Relaxed structures: P42/mcm AgTaF6(001) on Cmcm CsCuO(100)

2 cells of AgTaF6(001) on 1 of CsCuO(100), with [100] along [001]; the film is strained by +3.2% and −0.7% in the plane and −1.3% along its normal. The learned potential PET-MAD placed the film on the substrate, for up to three pairs of terminations. DFT then relaxed up to 6 Å on each side of the interface, with the rest of the substrate held and the rest of the film rigid, and the same atoms of each slab alone.

The interface (8 Ag, 16 Cs, 16 Cu, 48 F, 16 O and 8 Ta atoms), relaxed in r2SCAN+rVV10:
112
Lattice="4.9161 0 0 0 10.2176 0 0 0 53.76" pbc="T T F"
Cs 1.233 2.037 6.704
Cs 3.693 8.2 6.709
O 3.677 3.778 6.86
Cu 2.45 5.121 6.853
Cu 4.91 5.117 6.852
O 1.221 6.461 6.859
Cu 0 0.002 9.642
Cu 2.457 0.006 9.642
O 1.227 1.343 9.636
O 3.684 8.884 9.643
Cs 3.691 3.24 9.784
Cs 1.236 6.99 9.787
Cs 1.229 1.838 12.743
O 3.687 3.764 12.743
Cu 0 5.109 12.743
Cu 2.458 5.109 12.743
O 1.229 6.453 12.743
Cs 3.687 8.38 12.743
Cu 0 0 15.746
Cu 2.458 0 15.746
O 1.229 1.344 15.746
Cs 3.687 3.271 15.746
Cs 1.229 6.947 15.746
O 3.687 8.873 15.746
Cs 1.229 1.838 18.75
O 3.687 3.764 18.75
Cu 0 5.109 18.75
Cu 2.458 5.109 18.75
O 1.229 6.453 18.75
Cs 3.687 8.38 18.75
Cu 0 0 21.753
Cu 2.458 0 21.753
O 1.229 1.344 21.753
Cs 3.687 3.271 21.753
Cs 1.229 6.947 21.753
O 3.687 8.873 21.753
Cs 3.67 8.295 24.684
Cs 1.258 1.858 24.77
Cu 0.011 5.061 24.83
O 1.24 6.399 24.781
O 3.701 3.734 24.91
Cu 2.475 5.066 24.85
O 1.078 1.101 27.582
Cu 2.3 10.005 27.647
Cu 4.771 10.001 27.621
O 3.531 8.632 27.653
Cs 1.048 6.728 27.779
Cs 3.739 2.992 28.214
Ag 3.522 8.842 29.802
F 1.158 4.49 30.094
F 3.308 5.95 30.077
F 2.769 1.408 30.613
F 0.687 9.997 30.679
F 1.052 7.046 31.006
Ta 2.049 5.491 31.463
F 3.103 3.976 31.924
Ta 1.727 0.655 31.998
F 2.979 9.357 32.005
F 0.542 2.119 32.095
F 3.052 6.526 32.718
F 0.746 4.999 32.752
F 2.856 1.484 33.29
F 0.721 9.867 33.28
Ag 4.312 3.328 34.065
Ag 4.08 8.214 34.11
F 0.781 1.647 35.048
F 2.65 4.79 35.008
F 0.806 6.724 35.002
F 2.679 9.829 35.092
Ta 1.722 0.647 36.367
F 3.073 2.001 36.368
F 0.375 4.398 36.37
Ta 1.722 5.756 36.367
F 3.073 7.11 36.368
F 0.375 9.507 36.37
F 0.744 1.592 37.703
F 2.701 4.809 37.702
F 0.744 6.701 37.703
F 2.701 9.918 37.702
Ag 4.182 3.202 38.654
Ag 4.182 8.311 38.654
F 2.699 1.599 39.614
F 0.745 4.81 39.611
F 2.699 6.708 39.614
F 0.745 9.919 39.611
Ta 1.724 0.646 40.946
F 0.375 2.002 40.948
F 3.07 4.397 40.941
Ta 1.724 5.755 40.946
F 0.375 7.111 40.948
F 3.07 9.506 40.941
F 2.704 1.585 42.287
F 0.744 4.809 42.281
F 2.704 6.693 42.287
F 0.744 9.918 42.281
Ag 4.165 3.212 43.196
Ag 4.159 8.33 43.237
F 0.833 6.798 44.204
F 2.57 9.83 44.233
F 2.882 4.869 44.346
F 0.502 1.524 44.352
F 2.81 1.962 45.422
F 0.569 4.458 45.403
F 3.142 7.262 45.464
F 0.256 9.359 45.485
Ta 1.566 0.484 45.583
Ta 1.824 5.928 45.565
Ag 4.16 3.209 46.878
F 0.811 6.702 46.926
F 2.58 9.932 46.946
F 0.644 1.455 46.997
F 2.732 4.945 46.979

The strained slab of P42/mcm AgTaF6(001) alone (8 Ag, 48 F and 8 Ta atoms), relaxed in r2SCAN+rVV10:
64
Lattice="4.9161 0 0 0 10.2176 0 0 0 30.24" pbc="T T F"
F 2.755 6.454 6.795
F 0.623 10.018 6.843
F 2.743 1.279 6.879
F 0.637 4.967 6.875
Ag 4.126 8.25 6.927
Ta 1.606 0.714 8.247
Ta 1.78 5.568 8.222
F 0.462 2.204 8.272
F 2.927 4.078 8.267
F 0.704 7.168 8.442
F 2.693 9.339 8.492
F 3 6.466 9.412
F 0.404 10.049 9.464
F 2.683 1.529 9.576
F 0.72 4.782 9.583
Ag 4.136 3.172 10.527
Ag 4.122 8.264 10.563
F 0.749 1.628 11.506
F 2.651 4.753 11.513
F 0.796 6.733 11.47
F 2.603 9.857 11.483
Ta 1.695 0.635 12.827
F 3.045 1.989 12.827
F 0.347 4.387 12.829
Ta 1.695 5.744 12.827
F 3.045 7.098 12.827
F 0.347 9.495 12.829
F 0.716 1.58 14.163
F 2.673 4.798 14.162
F 0.716 6.689 14.163
F 2.673 9.907 14.162
Ag 4.154 3.19 15.114
Ag 4.154 8.299 15.114
F 2.672 1.588 16.073
F 0.717 4.799 16.07
F 2.672 6.697 16.073
F 0.717 9.908 16.07
Ta 1.696 0.635 17.406
F 0.347 1.99 17.408
F 3.042 4.386 17.401
Ta 1.696 5.744 17.406
F 0.347 7.099 17.408
F 3.042 9.494 17.401
F 2.677 1.573 18.747
F 0.716 4.798 18.741
F 2.677 6.682 18.747
F 0.716 9.907 18.741
Ag 4.138 3.2 19.655
Ag 4.131 8.318 19.697
F 0.805 6.786 20.663
F 2.542 9.819 20.693
F 0.474 1.512 20.812
F 2.854 4.858 20.806
F 2.782 1.951 21.881
F 0.542 4.446 21.863
F 3.115 7.251 21.923
F 0.228 9.347 21.945
Ta 1.538 0.472 22.043
Ta 1.796 5.917 22.024
Ag 4.133 3.197 23.338
F 2.704 4.934 23.438
F 0.784 6.691 23.385
F 2.552 9.921 23.405
F 0.617 1.443 23.456
